Relaxed structures: P-3m1 Hf2N2S(01-11) on P2/c Lu2WO6(001)

3 cells of Hf2N2S(01-11) on 2 of Lu2WO6(001), with [10-1-1] along [1-10]; the film is strained by +5.0% and −2.8% in the plane and −0.2% along its normal. The learned potential PET-MAD placed the film on the substrate, for up to three pairs of terminations. DFT then relaxed up to 6 Å on each side of the interface, with the rest of the substrate held and the rest of the film rigid, and the same atoms of each slab alone.

The interface (48 Hf, 32 Lu, 48 N, 96 O, 24 S and 16 W atoms), relaxed in r2SCAN+rVV10:
264
Lattice="5.2086 7.4543 0 -5.2086 7.4543 0 0 0 56" pbc="T T F"
O 1.168 1.781 6.662
O 1.168 9.235 6.662
O -0.166 6.751 6.804
O -0.166 14.205 6.804
O -1.515 3.152 6.909
O -1.515 10.607 6.909
Lu 1.858 3.941 7.041
Lu 1.858 11.395 7.041
O -2.868 6.14 7.068
O 2.34 6.14 7.068
W -3.961 7.636 7.44
W 1.247 7.636 7.44
O 0.281 4.489 8.57
O 0.281 11.943 8.57
Lu -1.287 6.093 8.699
Lu 3.921 6.093 8.699
O -2.468 8.156 8.676
O 2.74 8.156 8.676
Lu -1.007 2.48 8.79
Lu -1.007 9.935 8.79
O 0.215 0.376 9.027
O 0.215 7.83 9.027
O -2.5 4.088 9.102
O 2.709 4.088 9.102
O 0.749 2.713 10.313
W 1.251 4.483 10.345
O 0.749 10.168 10.313
W 1.251 11.937 10.345
O -2.81 6.123 10.404
O 2.399 6.123 10.404
O -0.185 5.592 10.737
Lu -3.528 8.167 10.7
Lu 1.681 8.167 10.7
O -0.185 13.047 10.737
O -1.828 9.508 11.016
O 3.381 9.508 11.016
O 1.823 4.286 12.107
O 1.823 11.74 12.107
O 0.165 0.738 12.292
O 0.165 8.193 12.292
Lu -1.641 5.606 12.396
Lu 3.568 5.606 12.396
O -2.411 7.631 12.665
O 2.797 7.631 12.665
W -1.277 1.838 12.762
O -0.727 3.596 12.763
W -1.277 9.292 12.762
O -0.727 11.05 12.763
O -0.185 5.966 13.973
O -2.705 9.703 14.018
O 2.504 9.703 14.018
O -0.185 13.421 13.973
Lu 0.957 3.877 14.234
Lu -3.966 7.604 14.234
Lu 1.242 7.604 14.234
Lu 0.957 11.331 14.234
O -2.705 5.506 14.449
O 2.504 5.506 14.449
O -0.185 1.788 14.494
O -0.185 9.242 14.494
O -0.727 4.158 15.704
W -1.277 5.916 15.705
W 3.932 5.916 15.705
O -0.727 11.612 15.704
O -2.411 7.577 15.802
O 2.797 7.577 15.802
Lu -1.641 9.602 16.071
Lu 3.568 9.602 16.071
O 0.165 7.016 16.175
O 0.165 14.47 16.175
O 1.823 3.468 16.36
O 1.823 10.922 16.36
O -1.823 5.717 17.472
O 3.386 5.717 17.472
O -0.165 2.169 17.657
O -0.165 9.623 17.657
Lu -3.568 7.037 17.761
Lu 1.641 7.037 17.761
O -2.797 9.062 18.031
O 2.411 9.062 18.031
W 1.277 3.269 18.128
O 0.727 5.027 18.128
W 1.277 10.723 18.128
O 0.727 12.481 18.128
O -5.023 7.397 19.339
O 0.185 7.397 19.339
O -2.504 3.679 19.384
O -2.504 11.134 19.384
Lu -0.957 5.308 19.599
Lu -1.242 9.035 19.599
Lu 3.966 9.035 19.599
Lu -0.957 12.762 19.599
O -2.504 6.937 19.814
O 2.705 6.937 19.814
O 0.185 3.219 19.859
O 0.185 10.673 19.859
O 0.727 5.589 21.07
W -3.932 7.347 21.07
W 1.277 7.347 21.07
O 0.727 13.043 21.07
O -2.797 9.008 21.167
O 2.411 9.008 21.167
Lu 1.641 3.579 21.437
Lu 1.641 11.033 21.437
O -0.165 0.992 21.54
O -0.165 8.447 21.54
O -1.823 4.899 21.725
O 3.386 4.899 21.725
O 1.804 7.15 22.829
O -3.343 7.181 22.832
O 0.102 10.903 22.985
O 0.195 3.692 23.082
Lu -1.604 8.532 23.143
Lu 3.53 8.457 23.12
O 4.492 6.431 23.412
O -2.461 10.506 23.421
O 2.793 10.508 23.394
W -1.266 4.741 23.478
O -0.781 6.498 23.537
W -1.268 12.12 23.462
O -0.211 1.576 24.747
O -2.757 5.067 24.727
O 2.505 5.093 24.73
Lu -4.237 6.734 24.886
O -0.246 8.764 24.906
Lu 1.247 10.379 25.004
Lu 1.223 3.183 25.121
O 2.442 8.46 25.111
O -0.144 12.063 25.104
Lu 0.975 6.756 25.225
O -2.792 8.555 25.218
O -0.245 4.761 25.288
O 4.399 7.025 25.958
W 3.944 8.799 26.352
W -1.475 8.857 26.528
Lu -1.522 12.549 26.628
Lu -1.903 5.058 26.683
O -0.818 7.014 26.71
O 2.662 10.331 26.752
O -2.564 10.598 26.873
O -0.075 2.717 27.017
O -3.724 6.278 26.96
O 2.143 6.426 27.024
O -0.142 10.072 27.112
N -2.43 8.328 28.097
N 4.26 8.144 28.151
N 0.823 8.113 28.541
Hf -4.257 7.226 28.735
Hf 2.507 7.185 28.949
Hf -0.801 2.694 29.144
Hf -0.829 7.267 29.104
Hf 0.843 10.028 29.146
Hf -2.622 10.256 29.14
S -0.805 12.389 29.121
S -2.492 4.87 29.218
S 0.814 4.89 29.15
N 0.926 1.782 29.798
N 2.679 9.275 29.933
N -0.952 9.297 30.007
N -4.294 6.763 30.837
N 2.641 6.712 31.015
N -0.856 6.733 31.095
Hf -2.607 5.847 31.728
Hf 0.904 5.825 31.737
Hf -0.817 13.317 31.704
S -2.602 11.012 31.828
S 0.89 11.024 31.823
Hf 0.894 1.282 31.897
S -0.82 3.486 31.863
Hf 2.654 8.744 31.955
Hf -0.861 8.764 32.034
N -2.627 7.843 32.709
N 4.412 7.825 32.686
N 0.907 7.861 32.711
N -2.58 5.336 33.758
N 0.893 5.336 33.758
N -0.844 12.791 33.758
Hf -0.844 4.434 34.496
Hf 2.629 4.434 34.496
Hf 0.893 11.889 34.496
S 0.893 2.159 34.62
S -0.843 9.613 34.62
S 2.629 9.613 34.62
Hf -2.58 7.335 34.746
Hf 0.893 7.335 34.746
Hf 4.365 7.335 34.746
N -4.316 6.433 35.483
N -0.844 6.433 35.483
N 2.629 6.433 35.483
N -0.844 3.923 36.537
N 2.629 3.923 36.537
N 0.893 11.378 36.537
Hf 0.892 3.021 37.274
Hf -0.844 10.476 37.274
Hf 2.629 10.476 37.274
S -2.579 8.2 37.399
S 0.893 8.2 37.399
S 4.366 8.2 37.399
Hf -0.843 5.922 37.525
Hf 2.629 5.922 37.525
Hf 0.893 13.377 37.525
N -2.58 5.02 38.262
N 0.893 5.02 38.262
N -0.844 12.475 38.262
N 0.893 2.51 39.315
N -0.844 9.964 39.315
N 2.629 9.964 39.315
Hf -0.844 1.608 40.053
Hf -2.58 9.062 40.053
Hf 0.893 9.062 40.053
S -4.315 6.787 40.178
S -0.843 6.787 40.178
S 2.63 6.787 40.178
Hf -2.58 4.509 40.303
Hf 0.893 4.509 40.303
Hf -0.843 11.963 40.303
N -0.844 3.607 41.041
N -2.58 11.061 41.041
N 0.893 11.061 41.041
N -2.58 8.551 42.094
N 0.893 8.551 42.094
N 4.365 8.551 42.094
Hf -4.316 7.649 42.831
Hf -0.844 7.649 42.831
Hf 2.629 7.649 42.831
S -2.579 5.373 42.956
S 0.893 5.373 42.956
S -0.843 12.828 42.956
Hf -0.843 3.096 43.082
Hf -2.58 10.55 43.082
Hf 0.893 10.55 43.082
N 0.893 2.194 43.819
N -0.844 9.648 43.819
N 2.629 9.648 43.819
N -4.316 7.173 44.869
N -0.843 7.173 44.869
N 2.629 7.173 44.869
Hf -2.579 6.258 45.532
Hf 0.893 6.258 45.532
Hf 4.366 6.258 45.532
S -0.844 3.931 45.689
S 2.628 3.931 45.689
S 0.892 11.385 45.689
Hf 0.893 1.702 45.915
Hf -0.844 9.157 45.915
Hf 2.629 9.157 45.915
N -2.579 8.221 46.647
N 0.893 8.221 46.647
N 4.366 8.221 46.647
N -2.585 5.639 47.499
N 0.888 5.639 47.499
N -0.848 13.093 47.499
Hf -0.85 4.73 48.254
Hf 2.623 4.73 48.254
Hf 0.887 12.184 48.254
S 0.896 2.708 48.637
Hf -2.584 7.428 48.618
Hf 0.888 7.428 48.618
Hf 4.36 7.428 48.618
S -0.84 10.162 48.637
S 2.633 10.162 48.637
N -4.321 6.565 49.315
N -0.849 6.565 49.315
N 2.624 6.565 49.315

The strained slab of P-3m1 Hf2N2S(01-11) alone (48 Hf, 48 N and 24 S atoms), relaxed in r2SCAN+rVV10:
120
Lattice="5.2086 7.4543 0 -5.2086 7.4543 0 0 0 34.56" pbc="T T F"
N -2.598 8.402 6.755
N 0.874 8.402 6.755
N 4.346 8.402 6.755
S -2.598 4.796 7.402
S 0.875 4.796 7.403
Hf -0.862 7.55 7.449
Hf -4.335 7.551 7.45
Hf 2.61 7.55 7.449
S -0.861 12.25 7.402
Hf -0.862 2.784 7.806
Hf -2.598 10.238 7.806
Hf 0.874 10.238 7.805
N 0.874 1.879 8.557
N -0.862 9.333 8.557
N 2.61 9.333 8.556
N -4.334 6.749 9.423
N -0.862 6.749 9.424
N 2.611 6.749 9.423
Hf -2.598 5.831 10.162
Hf 0.875 5.831 10.162
Hf -0.862 13.286 10.162
S -0.862 3.594 10.381
S -2.598 11.048 10.38
S 0.875 11.048 10.38
Hf 0.874 1.276 10.531
Hf -0.862 8.731 10.531
Hf 2.611 8.731 10.531
N -2.598 7.817 11.201
N 0.875 7.817 11.201
N 4.347 7.817 11.201
N -2.598 5.338 12.25
N 0.875 5.338 12.25
N -0.861 12.792 12.25
Hf -0.861 4.436 12.987
Hf 2.611 4.436 12.987
Hf 0.875 11.89 12.987
S 0.876 2.16 13.112
S -0.861 9.614 13.112
S 2.612 9.614 13.112
Hf -2.597 7.337 13.238
Hf 0.875 7.337 13.238
Hf 4.348 7.337 13.238
N -4.334 6.435 13.975
N -0.861 6.434 13.975
N 2.611 6.434 13.975
N -0.861 3.924 15.028
N 2.611 3.924 15.028
N 0.875 11.379 15.028
Hf 0.875 3.022 15.766
Hf -0.861 10.477 15.766
Hf 2.611 10.477 15.766
S -2.597 8.201 15.891
S 0.876 8.201 15.891
S 4.348 8.201 15.891
Hf -0.861 5.923 16.016
Hf 2.611 5.923 16.016
Hf 0.875 13.378 16.016
N -2.597 5.021 16.753
N 0.875 5.021 16.753
N -0.861 12.476 16.753
N 0.875 2.511 17.807
N -0.861 9.966 17.807
N 2.611 9.966 17.807
Hf -0.861 1.609 18.544
Hf -2.598 9.064 18.544
Hf 0.875 9.064 18.544
S -4.333 6.788 18.669
S -0.861 6.788 18.669
S 2.612 6.788 18.669
Hf -2.597 4.51 18.795
Hf 0.875 4.51 18.795
Hf -0.861 11.965 18.795
N -0.861 3.608 19.532
N -2.597 11.063 19.532
N 0.875 11.062 19.532
N -2.598 8.552 20.585
N 0.875 8.552 20.585
N 4.347 8.552 20.585
Hf -4.334 7.65 21.323
Hf -0.861 7.65 21.323
Hf 2.611 7.65 21.323
S -2.597 5.375 21.448
S 0.876 5.375 21.448
S -0.861 12.829 21.448
Hf -0.861 3.097 21.573
Hf -2.597 10.551 21.573
Hf 0.875 10.551 21.573
N 0.875 2.195 22.31
N -0.861 9.649 22.31
N 2.611 9.649 22.31
N -4.333 7.174 23.361
N -0.861 7.174 23.361
N 2.611 7.174 23.361
Hf -2.597 6.26 24.024
Hf 0.876 6.26 24.024
Hf 4.348 6.26 24.024
S -0.862 3.932 24.181
S 2.61 3.932 24.181
S 0.874 11.386 24.181
Hf 0.875 1.703 24.406
Hf -0.861 9.158 24.406
Hf 2.611 9.158 24.406
N -2.597 8.222 25.138
N 0.876 8.222 25.138
N 4.348 8.222 25.138
N -2.602 5.64 25.99
N 0.87 5.64 25.99
N -0.866 13.094 25.99
Hf -0.867 4.731 26.746
Hf 2.605 4.731 26.746
Hf 0.869 12.185 26.746
S 0.879 2.709 27.129
Hf -2.602 7.429 27.109
Hf 0.87 7.429 27.109
Hf 4.343 7.429 27.109
S -0.857 10.163 27.129
S 2.615 10.163 27.129
N -4.339 6.567 27.806
N -0.866 6.567 27.806
N 2.606 6.567 27.806

The interface (48 Hf, 32 Lu, 48 N, 96 O, 24 S and 16 W atoms), relaxed in r2SCAN+rVV10:
264
Lattice="5.2086 7.4543 0 -5.2086 7.4543 0 0 0 57.6" pbc="T T F"
O -3.172 8.324 6.774
O 2.037 8.324 6.774
O 0.066 6.546 7.936
O 0.066 14.001 7.936
O 0.496 2.238 8.336
Lu 1.212 4.472 8.261
W -3.881 7.891 8.263
W 1.328 7.891 8.263
O 0.496 9.693 8.336
Lu 1.212 11.927 8.261
O -2.759 6.171 8.354
O 2.45 6.17 8.354
O -2.568 8.351 9.657
O 2.64 8.351 9.657
O -0.08 4.483 9.818
O -0.08 11.937 9.818
Lu -1.29 6.3 9.856
Lu 3.919 6.3 9.856
O -2.757 4.023 10.027
O 2.451 4.023 10.027
Lu -0.946 2.37 10.062
Lu -0.946 9.824 10.062
O 0.094 0.431 10.229
O 0.094 7.886 10.229
O 0.687 2.741 11.535
W 1.252 4.483 11.493
O -2.751 6.103 11.521
O 2.458 6.103 11.521
O 0.687 10.195 11.535
W 1.252 11.938 11.493
Lu -3.621 8.132 11.76
Lu 1.587 8.132 11.76
O -0.101 5.643 11.948
O -0.101 13.097 11.948
O -1.87 9.5 12.137
O 3.339 9.5 12.137
O 1.823 4.286 13.231
O 1.823 11.74 13.231
O 0.165 0.738 13.416
O 0.165 8.193 13.416
Lu -1.641 5.606 13.52
Lu 3.568 5.606 13.52
O -2.411 7.631 13.789
O 2.797 7.631 13.789
W -1.277 1.838 13.886
O -0.727 3.596 13.886
W -1.277 9.292 13.886
O -0.727 11.05 13.886
O -0.185 5.966 15.097
O -2.705 9.703 15.142
O 2.504 9.703 15.142
O -0.185 13.421 15.097
Lu 0.957 3.877 15.357
Lu -3.966 7.604 15.357
Lu 1.242 7.604 15.357
Lu 0.957 11.331 15.357
O -0.185 1.788 15.618
O -2.705 5.506 15.573
O 2.504 5.506 15.573
O -0.185 9.242 15.618
O -0.727 4.158 16.828
W -1.277 5.916 16.828
W 3.932 5.916 16.828
O -0.727 11.612 16.828
O -2.411 7.577 16.926
O 2.797 7.577 16.926
Lu -1.641 9.602 17.195
Lu 3.568 9.602 17.195
O 0.165 7.016 17.299
O 0.165 14.47 17.299
O 1.823 3.468 17.484
O 1.823 10.922 17.484
O -1.823 5.717 18.596
O 3.386 5.717 18.596
O -0.165 2.169 18.781
O -0.165 9.623 18.781
Lu -3.568 7.037 18.885
Lu 1.641 7.037 18.885
O -2.797 9.062 19.154
O 2.411 9.062 19.154
W 1.277 3.269 19.252
O 0.727 5.027 19.252
W 1.277 10.723 19.252
O 0.727 12.481 19.252
O -2.504 3.679 20.507
O -5.023 7.397 20.462
O 0.185 7.397 20.462
O -2.504 11.134 20.507
Lu -0.957 5.308 20.723
Lu -1.242 9.035 20.723
Lu 3.966 9.035 20.723
Lu -0.957 12.762 20.723
O -2.504 6.937 20.938
O 2.705 6.937 20.938
O 0.185 3.219 20.983
O 0.185 10.673 20.983
O 0.727 5.589 22.194
W -3.932 7.347 22.194
W 1.277 7.347 22.194
O 0.727 13.043 22.194
O -2.797 9.008 22.291
O 2.411 9.008 22.291
Lu 1.641 3.579 22.56
Lu 1.641 11.033 22.56
O -0.165 0.992 22.664
O -0.165 8.447 22.664
O -1.823 4.899 22.849
O 3.386 4.899 22.849
O -3.275 7.15 23.912
O 1.81 7.138 23.965
O -0.015 10.807 23.97
O 0.145 3.639 24.197
Lu 3.549 8.475 24.252
Lu -1.558 8.584 24.3
O -0.718 13.87 24.536
W -1.275 4.729 24.623
O -0.715 6.504 24.648
O -2.506 10.533 24.563
O 2.75 10.565 24.591
W -1.224 12.084 24.565
O -0.136 1.312 25.715
Lu -4.188 6.749 25.883
O 2.652 5.114 26.009
O -2.585 5.182 26.009
Lu 0.999 6.747 26.059
O -0.188 8.798 26.131
O 0.091 12.032 26.056
Lu 1.215 2.984 26.202
O -2.609 8.339 26.268
O 2.543 8.305 26.271
O -0.063 4.773 26.391
Lu 1.428 10.334 26.47
O -0.37 14.243 27.437
W 4.074 8.605 27.546
O -2.009 2.911 27.706
W -1.391 8.755 27.732
O -2.423 10.348 27.729
Lu -1.222 12.211 27.703
Lu -1.528 5.257 27.922
O 0.347 1.988 28.016
O -0.037 7.254 28.145
O 0.001 10.325 28.196
O -2.501 7.244 28.459
O 3.256 7.778 28.956
N -3.174 4.841 29.59
N 0.043 4.808 29.586
N -1.576 12.329 29.826
S -1.514 9.032 30.303
Hf 0.117 6.772 30.417
Hf 0.271 11.414 30.411
Hf 1.83 4.047 30.457
Hf -3.201 6.785 30.492
Hf -1.58 3.82 30.589
Hf 3.64 6.876 30.747
S 1.861 9.287 30.734
S 0.184 1.756 30.766
N 0.272 13.475 31.35
N -1.534 5.995 31.424
N 1.786 6.033 31.356
N 1.94 3.551 32.465
N 0.129 11.01 32.472
N -1.564 3.525 32.612
Hf 0.211 2.622 33.235
Hf 1.856 10.089 33.235
S 3.633 7.687 33.325
S -3.271 7.837 33.347
Hf -1.563 10.115 33.266
S 0.151 7.845 33.367
Hf 0.174 13 33.437
Hf -1.561 5.558 33.499
Hf 1.899 5.556 33.468
N 0.197 4.659 34.219
N -1.573 12.09 34.218
N 1.883 12.116 34.214
N 0.169 2.136 35.274
N -1.567 9.591 35.274
N 1.906 9.591 35.274
Hf -3.303 8.689 36.011
Hf 0.169 8.689 36.011
Hf 3.642 8.689 36.011
S -1.566 6.413 36.136
S 1.906 6.413 36.136
S 0.17 13.867 36.136
Hf 0.17 4.135 36.262
Hf -1.567 11.59 36.262
Hf 1.906 11.59 36.262
N -1.567 3.233 36.999
N 1.906 3.233 36.999
N 0.17 10.688 36.999
N -3.303 8.178 38.052
N 0.169 8.178 38.052
N 3.642 8.178 38.052
Hf -5.039 7.275 38.79
Hf -1.567 7.275 38.79
Hf 1.906 7.275 38.79
S -3.302 5 38.914
S 0.17 5 38.914
S -1.566 12.454 38.914
Hf -1.567 2.722 39.04
Hf -3.303 10.176 39.04
Hf 0.17 10.176 39.04
N 0.17 1.82 39.777
N -1.567 9.274 39.777
N 1.906 9.274 39.777
N -1.567 6.764 40.831
N 1.906 6.764 40.831
N 0.169 14.219 40.831
Hf -3.303 5.862 41.568
Hf 0.169 5.862 41.568
Hf 3.642 5.862 41.568
S -1.566 3.587 41.693
S 1.906 3.587 41.693
S 0.17 11.041 41.693
Hf 0.17 1.309 41.819
Hf -1.567 8.763 41.819
Hf 1.906 8.763 41.819
N -3.303 7.861 42.556
N 0.17 7.861 42.556
N 3.642 7.861 42.556
N -3.303 5.351 43.609
N 0.17 5.351 43.609
N 3.642 5.351 43.609
Hf -1.567 4.449 44.347
Hf 1.906 4.449 44.347
Hf 0.169 11.903 44.347
S 0.17 2.173 44.472
S -1.566 9.628 44.472
S 1.906 9.628 44.472
Hf -3.303 7.35 44.597
Hf 0.17 7.35 44.597
Hf 3.642 7.35 44.597
N -1.567 6.448 45.334
N 1.906 6.448 45.334
N 0.17 13.902 45.334
N -1.566 3.973 46.385
N 1.906 3.973 46.385
N 0.17 11.428 46.385
Hf 0.17 3.058 47.048
Hf -1.566 10.513 47.048
Hf 1.906 10.513 47.048
S -3.304 8.185 47.204
S 0.169 8.185 47.204
S 3.641 8.185 47.204
Hf -1.567 5.957 47.43
Hf 1.906 5.957 47.43
Hf 0.17 13.411 47.43
N -3.302 5.021 48.162
N 0.17 5.021 48.162
N -1.566 12.475 48.162
N 0.165 2.438 49.014
N -1.571 9.893 49.014
N 1.901 9.893 49.014
Hf -3.309 8.984 49.77
Hf 0.163 8.984 49.77
Hf 3.636 8.984 49.77
Hf 0.165 4.228 50.133
Hf -1.571 11.683 50.133
Hf 1.901 11.683 50.133
S -1.563 6.962 50.152
S 1.909 6.962 50.152
S 0.173 14.416 50.152
N -1.572 3.365 50.83
N 1.9 3.365 50.83
N 0.164 10.82 50.83
